Relaxed structures from a DFT study of S substituting for Co at the Σ9 (221)[1-10] symmetric tilt grain boundary in fluorite CoSi2

They can include metastable forms and reference structures, such as a clean host or a free molecule. Learned potentials proposed many of the starting structures, and made any amorphous part.

A periodic cell (Co83SSi168), relaxed in r2SCAN with the first 42 atoms held:
252
Lattice="11.276 0 0 0 11.276 0 0 0 24.9794" pbc="T T T"
Si 0.94 6.16 0.242
Si 4.698 6.16 0.242
Si 8.457 6.16 0.242
Co 2.819 4.987 0.597
Co 6.578 4.987 0.597
Co 10.336 4.987 0.597
Si 0.94 3.656 0.816
Si 4.698 3.656 0.816
Si 8.457 3.656 0.816
Si 2.819 9.243 1.074
Si 6.578 9.243 1.074
Si 10.336 9.243 1.074
Co 0.94 8.095 1.354
Co 4.698 8.095 1.354
Co 8.457 8.095 1.354
Si 2.819 6.859 1.876
Si 6.578 6.859 1.876
Si 10.336 6.859 1.876
Si 0.94 1.265 1.994
Si 4.698 1.265 1.994
Si 8.457 1.265 1.994
Si 0.94 6.903 22.986
Si 4.698 6.903 22.986
Si 8.457 6.903 22.986
Si 2.819 1.221 23.104
Si 6.578 1.221 23.104
Si 10.336 1.221 23.104
Co 0.94 2.457 23.626
Co 4.698 2.457 23.626
Co 8.457 2.457 23.626
Si 2.819 3.605 23.905
Si 6.578 3.605 23.905
Si 10.336 3.605 23.905
Si 0.94 9.294 24.164
Si 4.698 9.294 24.164
Si 8.457 9.294 24.164
Co 2.819 10.625 24.382
Co 6.578 10.625 24.382
Co 10.336 10.625 24.382
Si 0.94 0.522 24.738
Si 4.698 0.522 24.738
Si 8.457 0.522 24.738
Co 2.82 0.005 2.1
Co 6.579 0.006 2.092
Co 10.338 0.005 2.101
Si 2.819 4.381 2.745
Si 6.578 4.38 2.745
Si 10.338 4.382 2.745
Si 0.941 9.985 2.712
Si 4.699 9.986 2.705
Si 8.459 9.986 2.706
Co 0.941 3.135 3.108
Co 4.698 3.135 3.106
Co 8.459 3.135 3.106
Si 2.819 1.872 3.576
Si 6.579 1.875 3.567
Si 10.339 1.872 3.576
Si 0.941 7.503 3.614
Si 4.699 7.497 3.61
Si 8.459 7.497 3.61
Co 2.82 6.265 4.067
Co 6.579 6.262 4.069
Co 10.339 6.265 4.067
Si 2.824 10.669 4.405
Si 6.582 10.668 4.397
Si 10.339 10.669 4.406
Si 0.942 5.001 4.5
Si 4.7 5 4.497
Si 8.46 5 4.498
Co 0.945 9.424 4.881
Co 4.706 9.419 4.869
Co 8.459 9.419 4.87
Si 0.945 2.524 5.349
Si 4.703 2.524 5.348
Si 8.463 2.525 5.348
Si 2.826 8.159 5.363
Si 6.583 8.155 5.362
Si 10.34 8.159 5.363
Co 2.825 1.26 5.77
Co 6.584 1.26 5.753
Co 10.343 1.26 5.77
Si 0.947 0.005 6.22
Si 4.71 0.005 6.204
Si 8.46 0.006 6.204
Si 2.824 5.627 6.257
Si 6.584 5.622 6.262
Si 10.345 5.628 6.257
Co 0.947 4.369 6.724
Co 4.699 4.367 6.722
Co 8.47 4.367 6.723
Si 2.827 3.11 7.149
Si 6.586 3.111 7.124
Si 10.345 3.11 7.149
Si 0.948 8.776 7.086
Si 4.712 8.766 7.074
Si 8.459 8.766 7.075
Co 2.832 7.513 7.568
Co 6.587 7.51 7.571
Co 10.341 7.513 7.569
Si 2.847 0.642 7.981
Si 6.587 0.638 7.971
Si 10.329 0.643 7.982
Si 0.95 6.272 8.033
Si 4.712 6.26 8.04
Si 8.462 6.26 8.041
Co 0.951 10.67 8.45
Co 4.708 10.654 8.405
Co 8.469 10.655 8.405
Si 2.858 9.409 8.824
Si 6.589 9.41 8.845
Si 10.32 9.41 8.825
Si 0.95 3.781 8.906
Si 4.709 3.758 8.906
Si 8.467 3.759 8.907
Co 6.589 2.497 9.377
Co 2.809 2.484 9.451
Co 10.369 2.485 9.452
Si 4.728 1.247 9.724
Si 8.451 1.247 9.724
Si 0.951 1.277 9.662
Si 2.837 6.935 9.735
Si 6.589 6.936 9.739
Si 10.339 6.935 9.736
Co 0.95 5.65 10.301
Co 4.718 5.655 10.321
Co 8.457 5.655 10.323
Si 2.833 4.446 10.446
Si 10.344 4.446 10.447
Si 6.588 4.39 10.48
Si 0.952 9.864 10.487
Si 4.736 10.045 10.583
Si 8.444 10.046 10.583
Co 2.815 8.825 11.092
Co 6.59 8.815 11.106
Co 10.365 8.826 11.091
Si 0.951 7.615 11.406
Si 4.708 7.66 11.397
Si 8.471 7.661 11.398
Si 6.59 1.993 11.693
Si 3.048 2.167 11.705
Si 10.133 2.167 11.707
Co 4.699 0.66 11.892
Co 8.481 0.661 11.892
S 0.953 0.512 11.991
Si 6.59 10.744 12.247
Si 3.035 10.596 12.341
Si 10.144 10.597 12.341
Si 2.839 5.066 12.714
Si 6.593 5.082 12.734
Si 10.346 5.066 12.715
Co 0.954 6.248 13.075
Co 4.704 6.262 13.064
Co 8.48 6.263 13.065
Si 2.828 7.59 13.296
Si 6.591 7.592 13.276
Si 10.356 7.59 13.296
Si 4.756 2.006 13.615
Si 8.426 2.006 13.616
Si 0.952 1.993 13.698
Co 2.817 3.113 13.807
Co 10.365 3.113 13.81
Co 6.591 3.185 13.899
Si 0.952 4.406 14.366
Si 4.692 4.398 14.363
Si 8.488 4.399 14.364
Si 6.59 9.984 14.475
Si 2.798 10.056 14.571
Si 10.383 10.056 14.57
Co 4.737 11.264 14.631
Co 8.442 11.263 14.63
Co 0.952 0.038 14.853
Si 2.865 1.272 15.247
Si 6.589 1.275 15.242
Si 10.314 1.272 15.248
Si 0.954 6.872 15.229
Si 4.709 6.869 15.22
Si 8.474 6.87 15.221
Co 2.833 8.118 15.582
Co 6.59 8.105 15.58
Co 10.348 8.118 15.582
Si 2.83 3.76 16.102
Si 6.59 3.774 16.131
Si 10.35 3.76 16.104
Si 0.951 9.347 16.124
Si 4.716 9.379 16.064
Si 8.461 9.379 16.064
Co 0.951 4.994 16.556
Co 4.7 4.997 16.558
Co 8.477 4.998 16.56
Si 4.718 0.602 16.933
Si 8.457 0.602 16.933
Si 0.949 0.634 17.029
Si 2.825 6.264 16.991
Si 6.587 6.257 16.99
Si 10.349 6.264 16.991
Co 2.846 1.871 17.406
Co 6.586 1.861 17.401
Co 10.327 1.87 17.406
Si 2.828 8.733 17.848
Si 6.586 8.732 17.835
Si 10.344 8.733 17.849
Si 0.947 3.123 17.889
Si 4.714 3.128 17.895
Si 8.457 3.128 17.895
Co 0.947 9.993 18.291
Co 4.705 9.996 18.253
Co 8.465 9.996 18.252
Si 2.831 11.256 18.726
Si 6.584 11.252 18.719
Si 10.337 11.255 18.726
Si 0.947 5.63 18.753
Si 4.704 5.635 18.754
Si 8.466 5.635 18.755
Co 2.823 6.885 19.218
Co 6.584 6.886 19.213
Co 10.345 6.885 19.218
Si 2.828 2.518 19.612
Si 6.582 2.513 19.61
Si 10.337 2.518 19.612
Si 0.945 8.145 19.643
Si 4.704 8.15 19.628
Si 8.462 8.15 19.627
Co 0.944 3.769 20.103
Co 4.706 3.776 20.106
Co 8.457 3.776 20.106
Si 0.942 10.635 20.497
Si 4.702 10.633 20.478
Si 8.459 10.633 20.478
Si 2.822 5.019 20.574
Si 6.58 5.024 20.575
Si 10.339 5.019 20.574
Co 2.824 0.625 20.912
Co 6.58 0.62 20.909
Co 10.335 0.625 20.912
Si 0.941 1.855 21.371
Si 4.701 1.857 21.369
Si 8.457 1.857 21.368
Si 2.821 7.505 21.405
Si 6.58 7.506 21.403
Si 10.339 7.506 21.405
Co 0.941 8.77 21.88
Co 4.699 8.771 21.869
Co 8.458 8.771 21.869
Si 2.82 10.017 22.235
Si 6.578 10.015 22.236
Si 10.336 10.017 22.235
Si 0.941 4.346 22.267
Si 4.701 4.347 22.269
Si 8.458 4.347 22.269
Co 2.82 5.64 22.878
Co 6.578 5.642 22.88
Co 10.337 5.641 22.878

A periodic cell (Co83SSi168), relaxed in r2SCAN with the first 42 atoms held:
252
Lattice="11.276 0 0 0 11.276 0 0 0 24.9794" pbc="T T T"
Si 0.94 6.16 0.242
Si 4.698 6.16 0.242
Si 8.457 6.16 0.242
Co 2.819 4.987 0.597
Co 6.578 4.987 0.597
Co 10.336 4.987 0.597
Si 0.94 3.656 0.816
Si 4.698 3.656 0.816
Si 8.457 3.656 0.816
Si 2.819 9.243 1.074
Si 6.578 9.243 1.074
Si 10.336 9.243 1.074
Co 0.94 8.095 1.354
Co 4.698 8.095 1.354
Co 8.457 8.095 1.354
Si 2.819 6.859 1.876
Si 6.578 6.859 1.876
Si 10.336 6.859 1.876
Si 0.94 1.265 1.994
Si 4.698 1.265 1.994
Si 8.457 1.265 1.994
Si 0.94 6.903 22.986
Si 4.698 6.903 22.986
Si 8.457 6.903 22.986
Si 2.819 1.221 23.104
Si 6.578 1.221 23.104
Si 10.336 1.221 23.104
Co 0.94 2.457 23.626
Co 4.698 2.457 23.626
Co 8.457 2.457 23.626
Si 2.819 3.605 23.905
Si 6.578 3.605 23.905
Si 10.336 3.605 23.905
Si 0.94 9.294 24.164
Si 4.698 9.294 24.164
Si 8.457 9.294 24.164
Co 2.819 10.625 24.382
Co 6.578 10.625 24.382
Co 10.336 10.625 24.382
Si 0.94 0.522 24.738
Si 4.698 0.522 24.738
Si 8.457 0.522 24.738
Co 2.821 0.008 2.099
Co 6.579 0.006 2.099
Co 10.336 0.008 2.098
Si 2.821 4.385 2.745
Si 6.579 4.387 2.745
Si 10.336 4.385 2.745
Si 0.941 9.992 2.705
Si 4.7 9.989 2.707
Si 8.458 9.989 2.708
Co 0.941 3.135 3.102
Co 4.701 3.138 3.107
Co 8.457 3.138 3.108
Si 2.823 1.875 3.574
Si 6.579 1.874 3.571
Si 10.336 1.874 3.574
Si 0.942 7.509 3.609
Si 4.702 7.51 3.61
Si 8.457 7.511 3.61
Co 2.824 6.274 4.066
Co 6.58 6.275 4.068
Co 10.335 6.275 4.066
Si 2.824 10.678 4.403
Si 6.581 10.674 4.407
Si 10.339 10.678 4.403
Si 0.942 5.008 4.469
Si 4.706 5.008 4.484
Si 8.455 5.008 4.484
Co 0.944 9.434 4.87
Co 4.702 9.43 4.873
Co 8.462 9.431 4.874
Si 0.944 2.518 5.332
Si 4.711 2.526 5.345
Si 8.454 2.527 5.346
Si 2.826 8.178 5.354
Si 6.583 8.174 5.364
Si 10.339 8.179 5.354
Co 2.83 1.267 5.771
Co 6.584 1.266 5.765
Co 10.338 1.267 5.772
Si 0.947 0.022 6.223
Si 4.71 0.015 6.225
Si 8.46 0.015 6.226
Si 2.849 5.632 6.239
Si 10.319 5.633 6.24
Si 6.583 5.65 6.254
Co 0.947 4.375 6.692
Co 4.709 4.383 6.714
Co 8.461 4.383 6.715
Si 2.855 3.123 7.114
Si 6.587 3.12 7.134
Si 10.317 3.123 7.115
Si 0.947 8.827 7.076
Si 4.709 8.806 7.087
Si 8.462 8.806 7.088
Co 2.82 7.529 7.57
Co 6.587 7.548 7.575
Co 10.354 7.53 7.571
Si 0.949 6.322 7.822
Si 2.832 0.675 8.009
Si 6.589 0.66 7.999
Si 10.345 0.675 8.009
Si 4.735 6.277 7.995
Si 8.441 6.278 7.996
Co 0.952 10.672 8.431
Co 4.706 10.68 8.431
Co 8.473 10.681 8.432
Si 0.95 3.583 8.746
Si 4.718 3.783 8.908
Si 8.458 3.784 8.909
Si 6.59 9.441 8.884
Si 2.831 9.459 8.851
Si 10.349 9.459 8.852
Co 6.588 2.529 9.395
Co 2.801 2.57 9.431
Co 10.376 2.571 9.432
Si 3.02 7.061 9.698
Si 10.157 7.06 9.698
Si 0.95 1.234 9.789
Si 4.702 1.284 9.764
Si 8.474 1.285 9.765
Si 6.589 6.972 9.754
S 0.951 5.683 10.094
Co 4.697 5.708 10.27
Co 8.478 5.707 10.271
Si 6.588 4.446 10.492
Si 2.928 4.395 10.608
Si 10.248 4.395 10.611
Si 0.953 10.044 10.619
Si 4.703 10.051 10.624
Si 8.479 10.051 10.625
Co 2.816 8.766 11.113
Co 10.366 8.766 11.114
Co 6.591 8.847 11.16
Si 4.75 7.672 11.454
Si 8.431 7.672 11.454
Si 0.953 7.72 11.588
Si 2.816 1.947 11.713
Si 10.363 1.947 11.714
Si 6.59 1.987 11.688
Co 0.952 0.617 11.923
Co 4.701 0.641 11.904
Co 8.478 0.64 11.905
Si 2.841 10.709 12.262
Si 10.34 10.709 12.263
Si 6.589 10.772 12.269
Si 6.591 5.047 12.756
Si 2.798 5.072 12.832
Si 10.384 5.074 12.833
Co 4.722 6.249 13.099
Co 8.457 6.249 13.1
Co 0.953 6.328 13.252
Si 2.873 7.592 13.302
Si 6.589 7.579 13.313
Si 10.307 7.591 13.305
Si 0.951 1.996 13.606
Si 4.709 1.997 13.597
Si 8.47 1.997 13.597
Co 2.83 3.126 13.926
Co 6.589 3.134 13.888
Co 10.348 3.127 13.928
Si 0.951 4.374 14.417
Si 4.711 4.375 14.379
Si 8.466 4.376 14.38
Si 2.833 9.985 14.503
Si 6.588 9.967 14.485
Si 10.343 9.986 14.504
Co 0.95 11.228 14.62
Co 4.718 11.23 14.603
Co 8.457 11.231 14.605
Si 2.832 1.238 15.241
Si 10.343 1.238 15.241
Si 6.587 1.251 15.232
Si 4.717 6.857 15.253
Si 8.459 6.857 15.254
Si 0.948 6.869 15.386
Co 2.833 8.1 15.607
Co 6.586 8.104 15.607
Co 10.339 8.103 15.61
Si 6.587 3.746 16.129
Si 0.947 9.374 16.082
Si 4.71 9.37 16.077
Si 8.46 9.37 16.078
Si 2.829 3.744 16.155
Si 10.344 3.744 16.155
Co 0.948 4.971 16.618
Co 4.706 4.981 16.576
Co 8.465 4.982 16.576
Si 0.948 0.582 16.924
Si 4.71 0.581 16.916
Si 8.461 0.582 16.918
Si 2.838 6.239 17.024
Si 6.585 6.244 17.007
Si 10.332 6.24 17.024
Co 2.83 1.823 17.404
Co 6.585 1.833 17.396
Co 10.34 1.823 17.405
Si 0.946 3.078 17.907
Si 4.705 3.094 17.893
Si 8.463 3.095 17.893
Si 2.828 8.725 17.858
Si 6.584 8.724 17.852
Si 10.34 8.726 17.859
Co 0.945 9.985 18.265
Co 4.704 9.988 18.26
Co 8.461 9.988 18.261
Si 2.824 11.236 18.733
Si 6.582 11.241 18.726
Si 10.34 11.236 18.732
Si 0.945 5.627 18.792
Si 4.707 5.625 18.77
Si 8.46 5.625 18.77
Co 2.827 6.881 19.231
Co 6.582 6.878 19.224
Co 10.338 6.881 19.231
Si 2.825 2.499 19.61
Si 6.582 2.5 19.604
Si 10.338 2.499 19.611
Si 0.943 8.145 19.643
Si 4.704 8.145 19.638
Si 8.458 8.145 19.638
Co 0.943 3.757 20.111
Co 4.703 3.761 20.103
Co 8.459 3.762 20.103
Si 0.942 10.626 20.482
Si 4.701 10.628 20.481
Si 8.459 10.629 20.481
Si 2.822 5.011 20.58
Si 6.58 5.011 20.578
Si 10.338 5.011 20.58
Co 2.821 0.613 20.916
Co 6.579 0.616 20.913
Co 10.337 0.614 20.916
Si 0.941 1.844 21.374
Si 4.699 1.847 21.371
Si 8.457 1.848 21.37
Si 2.821 7.504 21.411
Si 6.58 7.503 21.408
Si 10.338 7.504 21.412
Co 0.941 8.769 21.878
Co 4.7 8.77 21.875
Co 8.457 8.77 21.875
Si 2.82 10.011 22.239
Si 6.578 10.012 22.238
Si 10.336 10.011 22.239
Si 0.941 4.342 22.271
Si 4.7 4.342 22.268
Si 8.457 4.342 22.268
Co 2.82 5.639 22.881
Co 6.578 5.639 22.879
Co 10.337 5.64 22.881

A periodic cell (Co83SSi168), relaxed in r2SCAN with the first 42 atoms held:
252
Lattice="11.276 0 0 0 11.276 0 0 0 24.9794" pbc="T T T"
Si 0.94 6.16 0.242
Si 4.698 6.16 0.242
Si 8.457 6.16 0.242
Co 2.819 4.987 0.597
Co 6.578 4.987 0.597
Co 10.336 4.987 0.597
Si 0.94 3.656 0.816
Si 4.698 3.656 0.816
Si 8.457 3.656 0.816
Si 2.819 9.243 1.074
Si 6.578 9.243 1.074
Si 10.336 9.243 1.074
Co 0.94 8.095 1.354
Co 4.698 8.095 1.354
Co 8.457 8.095 1.354
Si 2.819 6.859 1.876
Si 6.578 6.859 1.876
Si 10.336 6.859 1.876
Si 0.94 1.265 1.994
Si 4.698 1.265 1.994
Si 8.457 1.265 1.994
Si 0.94 6.903 22.986
Si 4.698 6.903 22.986
Si 8.457 6.903 22.986
Si 2.819 1.221 23.104
Si 6.578 1.221 23.104
Si 10.336 1.221 23.104
Co 0.94 2.457 23.626
Co 4.698 2.457 23.626
Co 8.457 2.457 23.626
Si 2.819 3.605 23.905
Si 6.578 3.605 23.905
Si 10.336 3.605 23.905
Si 0.94 9.294 24.164
Si 4.698 9.294 24.164
Si 8.457 9.294 24.164
Co 2.819 10.625 24.382
Co 6.578 10.625 24.382
Co 10.336 10.625 24.382
Si 0.94 0.522 24.738
Si 4.698 0.522 24.738
Si 8.457 0.522 24.738
Co 2.82 0.01 2.09
Co 6.579 0.009 2.092
Co 10.337 0.009 2.092
Si 2.82 4.386 2.746
Si 6.579 4.383 2.744
Si 10.337 4.383 2.745
Si 0.941 9.99 2.704
Si 4.699 9.99 2.703
Si 8.458 9.989 2.702
Co 0.941 3.136 3.103
Co 4.699 3.136 3.103
Co 8.458 3.136 3.107
Si 2.82 1.876 3.572
Si 6.579 1.876 3.571
Si 10.338 1.876 3.572
Si 0.94 7.503 3.609
Si 4.701 7.503 3.608
Si 8.459 7.503 3.606
Co 2.821 6.271 4.069
Co 6.581 6.268 4.066
Co 10.337 6.268 4.067
Si 2.823 10.672 4.398
Si 6.582 10.673 4.398
Si 10.34 10.673 4.397
Si 0.94 5.003 4.489
Si 4.702 5.004 4.489
Si 8.459 5.002 4.492
Co 0.941 9.425 4.865
Co 4.705 9.425 4.865
Co 8.461 9.427 4.864
Si 0.945 2.529 5.346
Si 4.703 2.529 5.346
Si 8.462 2.526 5.352
Si 2.824 8.167 5.356
Si 6.588 8.163 5.355
Si 10.336 8.163 5.356
Co 2.824 1.265 5.761
Co 6.58 1.264 5.761
Co 10.345 1.264 5.762
Si 0.945 0.013 6.215
Si 4.706 0.013 6.215
Si 8.463 0.014 6.208
Si 2.824 5.635 6.252
Si 6.589 5.631 6.253
Si 10.335 5.633 6.254
Co 0.945 4.378 6.712
Co 4.704 4.377 6.71
Co 8.463 4.377 6.718
Si 2.826 3.122 7.13
Si 6.586 3.121 7.132
Si 10.342 3.121 7.133
Si 0.921 8.774 7.057
Si 4.731 8.773 7.056
Si 8.464 8.788 7.069
Co 2.827 7.533 7.581
Co 6.594 7.523 7.573
Co 10.336 7.524 7.575
Si 2.827 0.675 7.981
Si 6.583 0.658 7.985
Si 10.348 0.658 7.986
Si 0.919 6.268 7.998
Si 4.736 6.268 7.996
Si 8.466 6.262 8.038
Co 0.959 10.645 8.425
Co 4.698 10.643 8.424
Co 8.467 10.671 8.405
Si 2.828 9.466 8.685
Si 6.622 9.42 8.828
Si 10.312 9.421 8.829
Si 0.954 3.784 8.906
Si 4.702 3.784 8.905
Si 8.466 3.781 8.918
Co 2.829 2.498 9.406
Co 6.576 2.527 9.394
Co 10.358 2.527 9.395
Si 2.828 6.756 9.616
Si 8.467 1.28 9.726
Si 6.609 6.94 9.734
Si 10.324 6.94 9.736
Si 0.947 1.286 9.756
Si 4.71 1.285 9.756
Co 0.973 5.706 10.293
Co 4.683 5.706 10.29
Co 8.466 5.676 10.323
Si 2.829 4.378 10.508
Si 6.575 4.427 10.49
Si 10.357 4.427 10.491
Si 8.468 10.074 10.609
Si 0.753 10.172 10.553
Si 4.907 10.172 10.552
S 2.829 8.838 11.062
Co 6.571 8.842 11.121
Co 10.365 8.842 11.122
Si 0.847 7.613 11.427
Si 4.813 7.612 11.426
Si 8.467 7.677 11.415
Si 2.83 1.993 11.708
Si 6.559 1.997 11.696
Si 10.377 1.998 11.697
Co 0.964 0.589 11.912
Co 4.695 0.588 11.911
Co 8.468 0.697 11.873
Si 6.66 10.771 12.299
Si 10.276 10.771 12.3
Si 2.829 10.79 12.386
Si 2.83 5.013 12.738
Si 6.582 5.079 12.745
Si 10.357 5.08 12.746
Co 0.991 6.284 13.094
Co 4.671 6.283 13.093
Co 8.469 6.268 13.079
Si 6.601 7.578 13.32
Si 10.335 7.578 13.321
Si 0.947 1.993 13.594
Si 4.713 1.993 13.593
Si 8.468 2.031 13.579
Si 2.83 7.393 13.629
Co 2.83 3.134 13.898
Co 6.581 3.16 13.878
Co 10.355 3.161 13.879
Si 0.953 4.393 14.38
Si 4.707 4.393 14.379
Si 8.467 4.4 14.371
Si 2.829 9.945 14.526
Si 6.577 9.989 14.494
Si 10.359 9.989 14.495
Co 8.468 11.251 14.563
Co 0.952 11.251 14.653
Co 4.707 11.251 14.652
Si 2.829 1.248 15.244
Si 6.59 1.266 15.222
Si 10.345 1.266 15.222
Si 8.469 6.867 15.239
Si 0.94 6.855 15.291
Si 4.721 6.854 15.29
Co 6.587 8.113 15.598
Co 10.349 8.113 15.599
Co 2.83 8.103 15.723
Si 2.829 3.753 16.135
Si 6.59 3.758 16.124
Si 10.344 3.758 16.125
Si 0.946 9.38 16.101
Si 4.711 9.38 16.101
Si 8.466 9.384 16.059
Co 0.947 4.98 16.584
Co 4.71 4.98 16.584
Co 8.466 4.995 16.568
Si 0.946 0.597 16.931
Si 4.71 0.598 16.93
Si 8.466 0.592 16.899
Si 6.59 6.251 17.007
Si 10.341 6.251 17.008
Si 2.827 6.226 17.05
Co 2.827 1.842 17.405
Co 6.595 1.843 17.388
Co 10.335 1.843 17.389
Si 0.942 3.098 17.896
Si 4.71 3.098 17.896
Si 8.464 3.112 17.89
Si 2.827 8.742 17.922
Si 6.586 8.732 17.85
Si 10.344 8.732 17.851
Co 8.464 9.998 18.247
Co 0.938 10.004 18.28
Co 4.713 10.004 18.28
Si 2.825 11.247 18.732
Si 6.59 11.255 18.724
Si 10.335 11.255 18.724
Si 0.945 5.628 18.776
Si 4.706 5.628 18.775
Si 8.464 5.63 18.765
Co 6.585 6.884 19.223
Co 10.341 6.884 19.223
Co 2.825 6.875 19.254
Si 2.824 2.51 19.609
Si 6.585 2.506 19.601
Si 10.338 2.506 19.601
Si 0.941 8.147 19.643
Si 4.707 8.147 19.642
Si 8.462 8.152 19.629
Co 0.941 3.762 20.108
Co 4.706 3.762 20.108
Co 8.461 3.768 20.102
Si 0.941 10.635 20.494
Si 4.703 10.635 20.494
Si 8.46 10.632 20.475
Si 2.822 5.007 20.589
Si 6.582 5.016 20.577
Si 10.338 5.016 20.577
Co 2.821 0.622 20.915
Co 6.583 0.621 20.912
Co 10.335 0.621 20.912
Si 0.939 1.85 21.372
Si 4.702 1.85 21.372
Si 8.458 1.854 21.369
Si 2.821 7.505 21.424
Si 6.581 7.505 21.409
Si 10.338 7.506 21.409
Co 0.941 8.772 21.878
Co 4.7 8.772 21.877
Co 8.458 8.771 21.87
Si 2.82 10.016 22.239
Si 6.58 10.016 22.237
Si 10.335 10.016 22.237
Si 0.94 4.344 22.271
Si 4.701 4.344 22.27
Si 8.458 4.344 22.268
Co 2.82 5.639 22.889
Co 6.578 5.641 22.879
Co 10.337 5.641 22.879
